Relaxed surfaces of V (Im-3m)

Miller indices refer to the conventional cell with roughly a = 3.0 Å. A slab's termination, or an adsorbate's site, needn't be the most stable one. Unless it was free, the lattice is the bulk crystal's, which may come from another functional.

A (110) slab with S added as an adsorbate (SV16), relaxed in r2SCAN with the first 8 atoms held:
17
Lattice="5.1655 0 0 -1.7218 4.8701 0 0 0 20.8864" pbc="T T F"
V 0 0 6.171
V 2.583 0 6.171
V -0.861 2.435 6.171
V 1.722 2.435 6.171
V 0.861 1.218 8.138
V 3.444 1.218 8.138
V 0 3.653 8.138
V 2.583 3.653 8.138
V 0 0 10.21
V 2.583 0 10.265
V -0.86 2.435 10.265
V 1.723 2.435 10.254
V 0.803 1.131 12.275
V 3.402 1.247 12.29
V 0.041 3.623 12.293
V 2.645 3.736 12.275
S 1.72 2.437 13.901
